Relaxed point defects in CaZnSe2Ba4O12 (R-3m)

Each is one defect in a periodic cell, named by the atoms that it adds and removes. Nearby atoms may have rearranged, and its site needn't be the most stable one. Unless it was free, the lattice is the bulk crystal's, which may come from another functional.

Zn in place of one O atom (Ba12Ca3O35Se6Zn4, charge -2), loosely relaxed in r2SCAN:
60
Lattice="-8.5731 -4.9497 0 -8.5731 4.9497 0 -2.8577 -1.6499 -9.3662" pbc="T T T"
Ca -8.552 -1.608 -9.35
Ca -11.462 3.259 -9.342
O -9.869 -5.69 -8.156
O -8.548 -3.447 -8.155
Ba -11.478 -3.253 -8.21
O -14.242 -3.455 -8.061
Ba -5.713 -3.286 -8.098
O -15.831 -0.762 -8.143
O -12.733 -0.704 -8.082
O -10.173 -0.741 -8.082
O -6.957 -0.704 -8.053
O -4.411 -0.695 -8.063
Ba -8.582 1.675 -8.082
O -11.443 1.464 -8.049
Se -8.551 -4.933 -7.169
Se -11.443 -0.023 -7.014
Se -5.673 0.037 -7.017
O -12.911 -4.162 -5.961
O -11.471 -1.511 -6.007
O -5.648 -1.442 -5.962
O -10.159 0.701 -5.988
O -6.931 0.794 -5.974
O -12.722 0.762 -5.934
O -7.053 -4.042 -5.837
Ba -14.377 -1.553 -5.816
Ba -11.4 3.225 -5.795
O -17.17 -1.754 -5.747
Ba -8.378 -1.445 -5.728
Zn -10.008 -3.782 -5.573
Zn -14.262 1.647 -4.666
Zn -8.564 1.718 -4.649
Zn -11.941 -3.307 -4.505
O -10.153 -2.776 -3.879
Ba -11.345 -0.038 -3.589
O -8.556 0.199 -3.605
O -6.996 -2.485 -3.462
Ba -16.994 -0.069 -3.488
Ba -5.808 -0.059 -3.515
O -2.919 -0.192 -3.428
O -12.718 2.481 -3.434
O -10.155 2.574 -3.37
O -6.953 2.569 -3.354
O -12.979 -2.353 -3.303
O -14.247 -0.169 -3.349
Se -2.88 -1.658 -2.37
Se -8.53 -1.698 -2.272
Se -14.292 -1.637 -2.287
O -8.568 -3.18 -1.292
O -9.904 -0.957 -1.275
O -15.579 -0.917 -1.265
O -7.314 -0.898 -1.26
O -4.171 -0.928 -1.331
O -1.618 -0.885 -1.311
Ba -14.254 1.643 -1.267
Ba -8.601 1.639 -1.262
O -11.444 1.838 -1.303
O -5.714 1.835 -1.269
Ba -11.424 -3.329 -1.245
O -13.026 -0.928 -1.245
Ca -11.42 0.007 -0.025

Zn in place of one O atom (Ba12Ca3O35Se6Zn4, charge +3, atomic moments summing to 0.9 μB), loosely relaxed in r2SCAN:
60
Lattice="-8.5731 -4.9497 0 -8.5731 4.9497 0 -2.8577 -1.6499 -9.3662" pbc="T T T"
Ca -2.928 -1.648 -9.353
Ba -11.501 -3.227 -8.151
Ba -8.594 1.674 -8.218
Ba -5.739 -3.25 -8.129
O -15.904 -0.693 -8.065
O -12.751 -0.687 -8.074
O -10.19 -0.648 -8.118
O -6.974 -0.632 -8.108
O -9.941 -5.625 -8.024
O -14.249 -3.414 -8.019
O -4.431 -0.664 -8.047
O -11.476 1.522 -8.045
O -8.673 -3.393 -7.901
Se -17.169 -0.057 -7.126
Se -11.481 0.053 -7.054
Se -5.698 0.063 -7.033
Ba -8.62 -1.159 -6.078
O -11.408 -1.433 -6.013
O -5.742 -1.393 -5.971
O -12.722 0.78 -5.954
O -12.868 -4.132 -5.924
O -17.21 -1.49 -5.864
O -10.101 0.886 -5.95
O -6.989 0.88 -5.944
O -7 -4.035 -5.764
Ba -2.906 -1.666 -5.791
Ba -14.328 -1.6 -5.797
Zn -8.285 -3.318 -4.687
Zn -11.675 -3.177 -4.728
Zn -14.075 1.633 -4.73
Zn -8.594 1.706 -4.716
O -9.952 -2.878 -4.026
Ba -11.441 -0.05 -3.589
Ba -5.708 0.006 -3.594
O -12.833 2.421 -3.459
O -13.013 -2.421 -3.444
O -7.262 -2.351 -3.383
O -8.645 -0.272 -3.424
O -2.9 -0.312 -3.398
O -14.395 -0.23 -3.394
O -10.182 2.39 -3.409
O -7.088 2.412 -3.43
Ba -17.266 -0.465 -3.245
Se -14.308 -1.695 -2.355
Se -8.483 -1.593 -2.264
Se -11.521 3.2 -2.346
O -8.627 -3.151 -1.457
O -9.911 -1.036 -1.419
O -5.718 1.786 -1.355
Ba -11.463 -3.363 -1.3
O -15.599 -1 -1.265
O -13.038 -0.956 -1.329
O -4.223 -1.02 -1.336
Ba -14.306 1.57 -1.295
O -11.524 1.743 -1.345
O -10.246 3.926 -1.25
O -7.314 -0.912 -1.238
Ba -8.614 1.616 -1.181
Ca -11.448 -0.027 -0.031
Ca -5.686 0.019 -0.021

Zn in place of one Se atom (Ba12Ca3O36Se5Zn4, charge -4), loosely relaxed in r2SCAN:
60
Lattice="-8.5731 -4.9497 0 -8.5731 4.9497 0 -2.8577 -1.6499 -9.3662" pbc="T T T"
Ca -14.287 -1.712 -9.359
Ca -8.626 -1.616 -9.36
Ca -11.379 -6.568 -9.329
Ba -5.701 -3.29 -8.361
Ba -11.425 -3.317 -8.139
Ba -8.587 1.667 -8.138
O -9.8 -5.656 -8.037
O -14.348 -3.478 -8.015
O -8.522 -3.453 -8.025
O -12.7 -0.801 -8.019
O -10.187 -0.785 -8.014
O -15.826 -0.703 -8.025
O -7.045 -0.697 -8.019
O -4.466 -0.709 -8.039
O -11.422 1.438 -8.039
Se -8.531 -4.924 -6.998
Se -11.443 -0.024 -6.999
Se -5.743 0.003 -7
O -13.059 -4.175 -5.96
O -9.8 -4.17 -5.958
O -5.767 -1.453 -5.96
O -17.088 -1.449 -5.957
O -12.717 0.684 -5.961
O -10.148 0.681 -5.959
O -7.177 -4.141 -5.906
O -11.431 -1.623 -5.89
O -7.122 0.814 -5.89
Ba -14.288 -1.644 -5.776
Ba -8.568 -1.649 -5.776
Ba -2.857 -1.647 -5.705
Zn -5.774 -3.332 -4.705
Zn -11.427 -3.212 -4.663
Zn -8.497 1.611 -4.661
O -4.401 -2.54 -3.68
O -2.859 0.133 -3.675
O -9.889 2.409 -3.674
Ba -8.668 -5.003 -3.496
Ba -5.62 -0.053 -3.503
Ba -11.431 0.11 -3.503
O -12.998 -2.383 -3.399
O -9.865 -2.385 -3.403
O -7.289 -2.401 -3.409
O -14.3 -0.16 -3.408
O -8.563 -0.163 -3.398
O -7.001 2.551 -3.402
Zn -2.85 -1.645 -2.379
Se -8.57 -1.653 -2.347
Se -14.292 -1.643 -2.347
Ba -11.433 -3.449 -1.301
Ba -5.585 -3.223 -1.309
O -8.551 -3.114 -1.3
O -9.845 -0.951 -1.294
O -15.546 -0.896 -1.299
O -13.021 -0.934 -1.295
O -7.32 -0.909 -1.294
Ba -8.704 1.724 -1.299
O -5.748 1.851 -1.294
O -4.298 -0.81 -1.242
O -1.407 -0.811 -1.231
O -11.425 1.634 -1.241

Zn in place of one Se atom (Ba12Ca3O36Se5Zn4, charge -3, atomic moments summing to 0.9 μB), loosely relaxed in r2SCAN:
60
Lattice="-8.5731 -4.9497 0 -8.5731 4.9497 0 -2.8577 -1.6499 -9.3662" pbc="T T T"
Ca -14.297 -1.689 -9.355
Ca -8.613 -1.635 -9.356
Ca -11.379 -6.569 -9.326
Ba -5.682 -3.276 -8.285
Ba -11.424 -3.315 -8.128
Ba -8.585 1.667 -8.128
O -9.8 -5.655 -8.033
O -14.334 -3.462 -8.022
O -8.527 -3.454 -8.016
O -12.69 -0.79 -8.039
O -10.167 -0.78 -8.023
O -15.829 -0.702 -8.018
O -7.029 -0.692 -8.037
O -4.459 -0.698 -8.039
O -11.409 1.441 -8.04
Se -8.537 -4.926 -6.986
Se -11.433 -0.025 -7.004
Se -5.738 0.014 -7.002
O -13.046 -4.168 -5.953
O -5.762 -1.454 -5.971
O -12.716 0.689 -5.972
O -10.136 0.687 -5.955
O -9.815 -4.171 -5.944
O -7.184 -4.145 -5.899
O -11.43 -1.61 -5.897
O -17.095 -1.46 -5.946
O -7.11 0.81 -5.895
Ba -8.571 -1.652 -5.782
Ba -14.291 -1.644 -5.782
Ba -2.863 -1.653 -5.724
Zn -5.771 -3.331 -4.696
Zn -11.43 -3.24 -4.648
Zn -8.521 1.621 -4.649
O -4.406 -2.543 -3.659
O -2.867 0.087 -3.631
O -9.929 2.42 -3.632
Ba -8.658 -4.999 -3.505
Ba -5.641 -0.058 -3.533
Ba -11.444 0.095 -3.537
O -12.988 -2.392 -3.415
O -9.884 -2.378 -3.408
O -7.305 -2.402 -3.411
O -14.306 -0.172 -3.412
O -8.567 -0.152 -3.414
O -7.001 2.532 -3.406
Se -14.28 -1.657 -2.356
Se -8.58 -1.638 -2.356
Zn -2.836 -1.635 -2.414
Ba -11.416 -3.428 -1.286
Ba -5.64 -3.253 -1.311
O -8.568 -3.097 -1.301
O -15.537 -0.917 -1.3
O -13.01 -0.929 -1.305
O -9.855 -0.918 -1.306
O -7.315 -0.903 -1.303
O -4.258 -0.881 -1.253
O -11.461 1.709 -1.256
Ba -8.671 1.728 -1.286
O -5.721 1.829 -1.306
O -9.992 4.127 -1.212

Se in place of one O atom (Ba12Ca3O35Se7Zn3, charge +2), loosely relaxed in r2SCAN:
60
Lattice="-8.5731 -4.9497 0 -8.5731 4.9497 0 -2.8577 -1.6499 -9.3662" pbc="T T T"
Ba -11.527 -3.283 -8.36
Ba -5.708 -3.274 -8.176
O -18.279 -0.724 -8.178
Ba -8.536 1.689 -8.158
O -8.44 -3.47 -8.14
O -11.43 1.54 -8.122
O -14.315 -3.484 -8.049
O -15.745 -0.779 -8.042
O -12.628 -0.776 -8.036
O -4.466 -0.752 -8.043
O -10.171 -0.746 -8.036
O -7.012 -0.73 -8.026
Se -11.4 0.14 -7.162
Se -16.987 0.006 -7.149
Se -5.734 -0.008 -6.992
O -12.639 0.541 -5.964
O -10.168 0.658 -5.992
O -15.751 0.758 -5.985
O -13.126 -4.268 -5.933
O -5.762 -1.589 -5.929
O -17.27 -1.334 -5.932
O -7.153 0.809 -5.916
Se -10.28 -4.06 -5.823
O -11.094 -2.387 -5.844
Ba -14.259 -1.699 -5.809
Ba -8.485 -1.554 -5.799
Ba -11.585 3.148 -5.78
Zn -5.844 -3.26 -4.623
Zn -8.504 1.672 -4.61
Zn -11.521 -3.219 -4.03
Ba -5.746 -0.007 -3.558
O -13.054 -2.326 -3.461
O -14.293 -0.095 -3.45
Ba -17.077 -0.009 -3.463
Ba -11.419 0.051 -3.545
O -12.755 2.522 -3.451
O -10.1 2.532 -3.49
O -7.267 -2.376 -3.434
O -9.842 -2.341 -3.402
O -2.886 -0.176 -3.432
O -8.573 -0.096 -3.446
O -7.032 2.581 -3.438
Se -8.575 -1.614 -2.372
Se -2.856 -1.647 -2.364
Se -14.304 -1.604 -2.35
O -11.4 1.83 -1.36
Ba -5.693 -3.268 -1.264
O -8.577 -3.084 -1.338
O -15.555 -0.888 -1.319
O -13.013 -0.892 -1.344
O -9.846 -0.874 -1.345
O -7.305 -0.879 -1.345
O -4.117 -0.925 -1.317
Ba -8.563 1.679 -1.285
O -5.706 1.865 -1.338
O -10.142 4.037 -1.348
Ba -11.441 -3.306 -1.043
Ca -11.409 0.006 -0.054
Ca -8.544 -4.875 -0.028
Ca -5.721 0.022 -0.041

Se in place of one O atom (Ba12Ca3O35Se7Zn3, charge +4), loosely relaxed in r2SCAN:
60
Lattice="-8.5731 -4.9497 0 -8.5731 4.9497 0 -2.8577 -1.6499 -9.3662" pbc="T T T"
Ba -11.435 -3.272 -8.259
Ba -14.208 1.69 -8.194
Ba -8.498 1.674 -8.202
O -14.241 -3.464 -8.073
O -15.776 -0.719 -8.134
O -6.94 -0.704 -8.082
O -4.408 -0.721 -8.081
O -11.367 1.548 -8.104
O -12.592 -0.743 -8
O -10.097 -0.703 -8.021
O -9.83 -5.552 -7.932
O -8.607 -3.431 -7.894
Se -16.937 -0.033 -7.115
Se -5.656 0.024 -7.052
Se -11.338 0.155 -7.112
O -12.917 -4.201 -6.061
O -7.265 -4.169 -5.952
Ba -8.251 -1.398 -5.953
O -12.614 0.705 -5.956
O -10.063 0.775 -5.97
O -5.631 -1.499 -5.941
O -17.173 -1.329 -5.932
O -6.944 0.854 -5.924
O -11.341 -1.722 -5.79
Ba -14.238 -1.635 -5.816
Ba -11.419 3.248 -5.809
Se -10.432 -3.014 -5.071
Zn -14.225 1.614 -4.648
Zn -8.564 1.674 -4.618
Zn -12.371 -3.855 -4.279
O -7.344 -2.443 -3.487
O -8.609 -0.201 -3.453
Ba -5.956 -0.165 -3.466
Ba -17.064 -0.093 -3.485
O -14.312 -0.126 -3.455
Ba -11.451 0.022 -3.548
O -12.777 2.5 -3.468
O -10.097 2.471 -3.463
O -7.054 2.512 -3.463
O -10.073 -2.481 -3.437
O -13.024 -2.332 -3.424
O -2.782 -0.268 -3.432
Se -14.313 -1.661 -2.355
Se -11.426 3.236 -2.353
Se -8.506 -1.643 -2.342
O -8.59 -3.13 -1.404
O -9.835 -0.981 -1.395
O -4.142 -0.965 -1.355
O -5.738 1.804 -1.36
O -15.576 -0.928 -1.335
O -13.036 -0.93 -1.332
O -7.275 -0.944 -1.316
Ba -14.25 1.598 -1.276
O -11.435 1.781 -1.35
O -10.149 3.977 -1.327
Ba -11.451 -3.341 -1.188
Ba -8.573 1.669 -1.244
Ca -11.361 -0.034 -0.063
Ca -8.549 -4.898 -0.035
Ca -5.672 0.001 -0.016

Se in place of one O atom (Ba12Ca3O35Se7Zn3, charge +6), loosely relaxed in r2SCAN:
60
Lattice="-8.5731 -4.9497 0 -8.5731 4.9497 0 -2.8577 -1.6499 -9.3662" pbc="T T T"
Ca -8.51 -1.626 -9.352
Ba -11.474 -3.291 -8.289
Ba -5.67 -3.235 -8.202
Ba -8.502 1.676 -8.203
O -15.764 -0.683 -8.11
O -11.4 1.573 -8.143
O -14.261 -3.458 -8.025
O -12.612 -0.742 -8
O -10.14 -0.716 -8.003
O -6.951 -0.703 -8.043
O -4.414 -0.712 -8.045
O -9.834 -5.566 -7.912
O -8.663 -3.422 -7.842
Se -11.382 0.199 -7.164
Se -16.954 -0.042 -7.105
Se -5.672 0.014 -7.029
O -12.902 -4.129 -6.023
O -12.655 0.69 -5.976
O -10.146 0.724 -5.98
O -7.369 -4.148 -5.88
O -11.217 -2.027 -5.858
O -5.642 -1.466 -5.911
O -17.166 -1.372 -5.926
Ba -8.311 -1.402 -5.891
O -6.962 0.838 -5.891
Ba -14.251 -1.608 -5.832
Ba -11.436 3.248 -5.819
Se -10.461 -3.319 -5.162
Zn -14.18 1.572 -4.671
Zn -8.494 1.822 -4.683
Zn -12.542 -3.8 -4.199
O -10.022 -2.702 -3.701
Ba -11.396 0.016 -3.57
Ba -5.986 -0.207 -3.455
O -2.774 -0.145 -3.52
O -12.732 2.517 -3.49
O -10.076 2.513 -3.487
O -6.977 2.507 -3.471
O -7.347 -2.427 -3.411
O -12.944 -2.209 -3.419
O -8.623 -0.259 -3.399
Ba -17.013 -0.107 -3.444
O -14.299 -0.084 -3.437
Se -11.407 3.23 -2.383
Se -14.283 -1.631 -2.336
Se -8.448 -1.614 -2.25
O -8.603 -3.12 -1.397
O -9.868 -1.029 -1.424
O -4.122 -0.919 -1.43
O -11.406 1.803 -1.362
O -5.682 1.81 -1.388
O -10.16 4.024 -1.379
O -15.561 -0.928 -1.319
O -13.028 -0.899 -1.307
Ba -14.211 1.605 -1.261
Ba -8.56 1.696 -1.262
Ba -11.436 -3.322 -1.18
O -7.267 -0.911 -1.235
Ca -11.364 -0.018 -0.059
Ca -8.55 -4.873 -0.031

Se in place of one O atom (Ba12Ca3O35Se7Zn3, charge -2), loosely relaxed in r2SCAN:
60
Lattice="-8.5731 -4.9497 0 -8.5731 4.9497 0 -2.8577 -1.6499 -9.3662" pbc="T T T"
Ca -8.566 -1.626 -9.363
O -8.504 -3.503 -8.213
Ba -11.501 -3.244 -8.225
O -18.362 -0.798 -8.215
O -15.784 -0.783 -8.183
O -14.312 -3.478 -8.1
Ba -5.706 -3.281 -8.079
O -6.967 -0.752 -8.068
O -12.726 -0.696 -8.089
O -4.417 -0.701 -8.052
O -11.409 1.479 -8.055
Ba -8.573 1.626 -8.077
O -10.175 -0.757 -8.048
Se -17.08 -0.044 -7.246
Se -11.451 0.006 -7.003
Se -5.714 0.026 -7.009
O -13.061 -4.133 -5.982
O -5.672 -1.46 -5.953
O -11.525 -1.448 -5.97
O -7.024 0.747 -5.976
O -12.736 0.781 -5.969
O -10.144 0.712 -5.944
O -6.983 -4.026 -5.754
O -17.129 -1.844 -5.759
Ba -14.449 -1.551 -5.824
Ba -8.457 -1.581 -5.78
Ba -11.414 3.19 -5.768
Se -10.153 -4.031 -5.665
Zn -5.645 -3.249 -4.681
Zn -11.864 -3.033 -4.705
Zn -8.569 1.581 -4.658
Ba -11.413 0.029 -3.562
Ba -5.714 -0.015 -3.558
Ba -17.034 -0.063 -3.512
O -8.533 -0.02 -3.453
O -12.814 2.469 -3.462
O -9.815 -2.293 -3.375
O -7.25 -2.34 -3.391
O -14.256 -0.193 -3.375
O -2.905 -0.23 -3.357
O -10.161 2.516 -3.373
O -6.965 2.536 -3.36
O -12.961 -2.429 -3.345
Se -8.553 -1.615 -2.357
Se -14.286 -1.651 -2.304
Se -11.439 3.287 -2.334
O -8.558 -3.079 -1.287
O -4.16 -0.962 -1.294
O -15.545 -0.929 -1.26
O -12.992 -0.94 -1.298
O -7.293 -0.856 -1.319
O -9.804 -0.837 -1.323
Ba -14.283 1.652 -1.278
O -11.466 1.812 -1.321
O -5.682 1.829 -1.283
O -10.168 4.012 -1.271
Ba -11.4 -3.319 -1.24
Ba -8.568 1.669 -1.209
Ca -11.394 -0.02 -0.051
Ca -0.022 0.002 0

Se in place of one O atom (Ba12Ca3O35Se7Zn3, charge +3, atomic moments summing to 0.9 μB), loosely relaxed in r2SCAN:
60
Lattice="-8.5731 -4.9497 0 -8.5731 4.9497 0 -2.8577 -1.6499 -9.3662" pbc="T T T"
Ba -11.456 -3.286 -8.602
Ba -14.253 1.613 -8.152
O -14.286 -3.492 -8.066
O -15.831 -0.792 -8.133
O -12.673 -0.792 -8.064
O -10.168 -0.807 -8.051
O -4.43 -0.771 -8.063
O -11.421 1.467 -8.139
Ba -8.578 1.63 -8.139
O -9.9 -5.595 -7.99
O -8.628 -3.5 -8.027
O -7.016 -0.777 -8.043
Se -17.022 -0.077 -7.165
Se -5.744 -0.051 -7.09
Se -11.418 0.056 -7.137
O -7.439 -4.185 -5.985
O -17.276 -1.362 -5.97
O -12.698 0.647 -5.997
O -10.164 0.682 -6.014
O -12.679 -4.067 -5.856
O -5.67 -1.728 -5.862
Se -11.093 -3.345 -5.771
Ba -14.301 -1.668 -5.793
O -11.446 -1.634 -5.788
Ba -8.433 -1.542 -5.831
O -7.192 0.903 -5.848
Ba -11.46 3.165 -5.81
Zn -8.537 1.617 -4.59
Zn -14.241 1.668 -4.602
Ba -11.405 0.015 -3.568
Ba -5.708 -0.02 -3.605
Zn -11.423 -3.327 -3.546
O -13.028 -2.369 -3.451
O -9.741 -2.403 -3.534
O -7.207 -2.415 -3.469
O -2.785 -0.271 -3.483
O -8.524 -0.155 -3.471
O -14.266 -0.096 -3.471
Ba -17.068 -0.044 -3.533
O -10.038 2.477 -3.472
O -12.673 2.506 -3.42
O -6.987 2.575 -3.409
Se -8.519 -1.659 -2.447
Se -14.271 -1.641 -2.338
Se -11.385 3.262 -2.348
O -8.555 -3.142 -1.403
O -9.851 -0.951 -1.439
O -7.265 -0.922 -1.397
O -15.518 -0.889 -1.32
O -12.981 -0.92 -1.344
O -4.083 -0.913 -1.339
Ba -14.244 1.64 -1.307
Ba -8.537 1.653 -1.285
O -11.376 1.821 -1.322
O -5.677 1.835 -1.311
O -10.117 4.026 -1.346
Ba -11.454 -3.343 -0.909
Ca -17.104 -0.004 -0.056
Ca -11.385 -0.01 -0.085
Ca -5.722 -0.035 -0.062

Se in place of one O atom (Ba12Ca3O35Se7Zn3, charge +5, atomic moments summing to 0.8 μB), loosely relaxed in r2SCAN:
60
Lattice="-8.5731 -4.9497 0 -8.5731 4.9497 0 -2.8577 -1.6499 -9.3662" pbc="T T T"
Ca -8.515 -1.635 -9.361
Ba -11.458 -3.283 -8.268
Ba -5.667 -3.24 -8.202
Ba -8.5 1.677 -8.211
O -15.771 -0.706 -8.124
O -4.415 -0.712 -8.062
O -11.394 1.579 -8.137
O -14.258 -3.454 -8.041
O -12.604 -0.734 -8.008
O -10.127 -0.697 -8.024
O -6.955 -0.695 -8.05
O -9.833 -5.552 -7.911
O -8.628 -3.425 -7.866
Se -11.366 0.2 -7.16
Se -16.94 -0.036 -7.108
Se -5.664 0.023 -7.036
O -12.926 -4.174 -6.026
O -12.636 0.695 -5.976
O -10.117 0.748 -5.99
O -7.313 -4.163 -5.913
O -5.652 -1.479 -5.921
O -17.165 -1.357 -5.925
Ba -8.298 -1.4 -5.91
O -6.975 0.853 -5.896
O -11.253 -1.886 -5.836
Ba -14.235 -1.621 -5.828
Ba -11.429 3.256 -5.812
Se -10.44 -3.164 -5.121
Zn -14.193 1.587 -4.664
Zn -8.517 1.793 -4.683
Zn -12.446 -3.848 -4.224
O -10.067 -2.612 -3.575
Ba -11.413 0.008 -3.571
Ba -5.99 -0.189 -3.45
O -2.774 -0.235 -3.463
Ba -17.036 -0.096 -3.461
O -14.298 -0.11 -3.451
O -12.76 2.504 -3.482
O -10.076 2.482 -3.482
O -7.011 2.513 -3.465
O -7.341 -2.436 -3.431
O -12.979 -2.278 -3.427
O -8.619 -0.249 -3.41
Se -11.417 3.237 -2.373
Se -14.294 -1.646 -2.348
Se -8.46 -1.626 -2.277
O -8.595 -3.125 -1.397
O -9.855 -1.02 -1.41
O -4.133 -0.947 -1.387
O -11.417 1.787 -1.365
O -5.707 1.807 -1.376
O -15.565 -0.924 -1.33
O -13.024 -0.917 -1.325
O -7.269 -0.926 -1.254
Ba -14.222 1.603 -1.272
Ba -8.568 1.685 -1.266
O -10.154 3.997 -1.349
Ba -11.44 -3.332 -1.177
Ca -11.362 -0.025 -0.064
Ca -8.551 -4.877 -0.037

Se in place of one O atom (Ba12Ca3O35Se7Zn3, charge -1, atomic moments summing to 0.9 μB), loosely relaxed in r2SCAN:
60
Lattice="-8.5731 -4.9497 0 -8.5731 4.9497 0 -2.8577 -1.6499 -9.3662" pbc="T T T"
Ca -8.569 -1.643 -9.354
Ca -2.864 -1.642 -9.348
O -8.462 -3.528 -8.172
Ba -11.496 -3.25 -8.239
O -18.329 -0.809 -8.164
O -14.294 -3.479 -8.074
Ba -5.693 -3.28 -8.125
O -15.768 -0.798 -8.091
O -12.717 -0.712 -8.065
O -6.977 -0.737 -8.052
Ba -8.575 1.62 -8.116
O -10.171 -0.755 -8.023
O -4.427 -0.715 -8.032
O -11.416 1.473 -8.044
Se -17.044 -0.062 -7.166
Se -11.452 0.01 -6.991
Se -5.72 0.02 -6.999
O -7.025 0.774 -5.953
O -13.04 -4.17 -5.948
O -17.092 -1.717 -5.874
O -5.704 -1.485 -5.932
O -11.509 -1.448 -5.933
O -10.138 0.748 -5.927
O -15.634 0.83 -5.878
O -12.755 0.784 -5.948
Ba -14.378 -1.589 -5.819
Ba -8.486 -1.524 -5.783
Ba -11.468 3.199 -5.778
Se -10.084 -4.022 -5.71
Zn -5.709 -3.284 -4.708
Zn -11.848 -3.079 -4.692
Zn -8.569 1.662 -4.683
Ba -11.415 0.037 -3.555
Ba -17.059 -0.046 -3.451
Ba -5.729 -0.022 -3.545
O -12.797 2.487 -3.452
O -12.971 -2.418 -3.362
O -7.248 -2.374 -3.416
O -9.836 -2.313 -3.378
O -14.273 -0.173 -3.392
O -2.899 -0.205 -3.374
O -8.537 -0.043 -3.45
O -10.134 2.526 -3.409
O -6.992 2.541 -3.386
Se -2.869 -1.656 -2.352
Se -8.563 -1.62 -2.371
Se -14.296 -1.647 -2.317
Ba -5.706 -3.295 -1.263
O -8.559 -3.086 -1.295
O -15.551 -0.927 -1.271
O -13.005 -0.929 -1.307
O -9.812 -0.852 -1.322
O -7.289 -0.88 -1.329
O -4.15 -0.95 -1.298
O -11.447 1.819 -1.329
O -5.7 1.826 -1.301
O -10.159 4.022 -1.293
Ba -11.412 -3.317 -1.236
Ba -8.573 1.667 -1.217
Ca -11.401 -0.015 -0.043

Se in place of one Ba atom (Ba11Ca3O36Se7Zn3, charge +2), loosely relaxed in r2SCAN:
60
Lattice="-8.5731 -4.9497 0 -8.5731 4.9497 0 -2.8577 -1.6499 -9.3662" pbc="T T T"
Ba -11.433 -3.296 -8.215
Ba -8.576 1.65 -8.218
O -9.948 -5.74 -8.11
O -14.297 -3.341 -8.108
O -10.043 -0.807 -8.1
O -8.609 -3.532 -8.042
O -12.625 -0.761 -8.041
O -15.94 -0.741 -8.045
O -6.974 -0.655 -8.035
O -4.478 -0.655 -8.045
O -11.378 1.403 -8.046
Se -8.718 -5.033 -7.131
Se -11.276 -0.097 -7.143
Se -5.725 0.191 -7.147
Se -14.292 1.642 -6.917
O -13.043 -4.231 -5.969
O -9.806 -4.202 -5.968
O -11.446 -1.468 -5.959
O -17.118 -1.443 -5.97
O -10.186 0.727 -5.965
O -6.995 0.724 -5.962
O -13.038 0.911 -5.957
O -5.725 -1.871 -5.942
O -15.548 0.914 -5.945
Ba -14.284 -1.665 -5.796
Ba -8.583 -1.638 -5.795
Ba -2.848 -1.638 -5.828
Zn -11.425 -3.292 -4.554
Zn -8.576 1.65 -4.557
Zn -5.722 -3.299 -4.219
Ba -8.588 -4.957 -3.567
O -2.853 -0.105 -3.565
Ba -11.413 -0.009 -3.566
Ba -5.717 0.027 -3.567
O -10.094 2.538 -3.565
O -12.968 -2.406 -3.465
O -9.891 -2.403 -3.467
O -4.124 -2.376 -3.548
O -8.569 -0.125 -3.465
O -7.027 2.54 -3.465
O -7.295 -2.386 -3.445
O -14.289 -0.168 -3.446
Se -14.285 -1.651 -2.355
Se -8.578 -1.642 -2.355
Se -2.848 -1.639 -2.431
O -4.124 -0.9 -1.476
O -1.562 -0.898 -1.501
O -11.418 1.835 -1.477
O -9.857 -0.898 -1.353
O -5.708 1.818 -1.351
Ba -11.43 -3.298 -1.264
O -8.59 -3.116 -1.333
O -15.568 -0.924 -1.334
O -13.013 -0.911 -1.331
O -7.3 -0.91 -1.332
Ba -8.572 1.655 -1.263
Ba -5.712 -3.294 -1.149
Ca -5.562 -0.076 -0.035
Ca -0.155 -0.087 -0.03
Ca -11.421 0.178 -0.035

Se in place of one Ca atom (Ba12Ca2O36Se7Zn3, charge +4), loosely relaxed in r2SCAN:
60
Lattice="-8.5731 -4.9497 0 -8.5731 4.9497 0 -2.8577 -1.6499 -9.3662" pbc="T T T"
O -4.074 -0.923 -8.363
O -11.409 1.89 -8.365
Ba -11.412 -3.422 -8.216
Ba -5.683 -3.28 -8.191
Ba -8.672 1.726 -8.212
O -12.653 -0.694 -8.056
O -6.926 -0.715 -8.058
O -14.262 -3.528 -8.043
O -8.522 -3.442 -7.992
O -18.347 -0.695 -7.969
O -15.815 -0.711 -7.991
O -10.184 -0.687 -8.04
Se -8.536 -4.928 -6.974
Se -11.43 -0.203 -6.889
Se -5.888 0.098 -6.892
O -13.023 -4.244 -6.007
O -5.718 -1.463 -6.005
O -12.699 0.724 -6.005
O -10.189 0.743 -6.005
Ba -11.426 3.3 -5.984
O -9.862 -4.153 -5.871
O -7.209 -4.161 -5.862
Ba -8.572 -1.693 -5.866
Ba -14.327 -1.629 -5.862
O -11.431 -1.617 -5.896
O -17.102 -1.517 -5.87
O -7.113 0.805 -5.898
Zn -11.364 -3.415 -4.751
Zn -5.761 -3.324 -4.763
Zn -8.636 1.766 -4.751
O -4.295 -2.48 -3.573
Ba -11.441 -0.002 -3.573
Ba -5.721 -0.004 -3.575
Ba -8.559 -4.94 -3.518
O -12.873 -2.488 -3.532
O -2.884 -0.203 -3.457
O -8.591 -0.002 -3.533
O -10.193 2.558 -3.454
O -9.827 -2.376 -3.391
O -7.317 -2.358 -3.41
O -14.276 -0.207 -3.409
O -6.974 2.576 -3.391
Se -3.057 -1.764 -2.577
Se -14.101 -1.764 -2.539
Se -8.578 -1.428 -2.539
O -13.051 -0.942 -1.379
O -9.812 -0.933 -1.375
O -7.342 -0.928 -1.38
O -4.118 -0.946 -1.425
O -11.453 1.859 -1.424
O -5.717 1.872 -1.373
Ba -5.817 -3.355 -1.161
Ba -11.354 -3.337 -1.2
Ba -8.568 1.735 -1.197
O -1.364 -0.784 -1.141
O -8.537 -3.505 -0.986
O -15.879 -0.689 -0.991
Se -0.158 -0.089 -0.146
Ca -11.433 0.006 -0.017
Ca -5.712 -0.005 -0.017
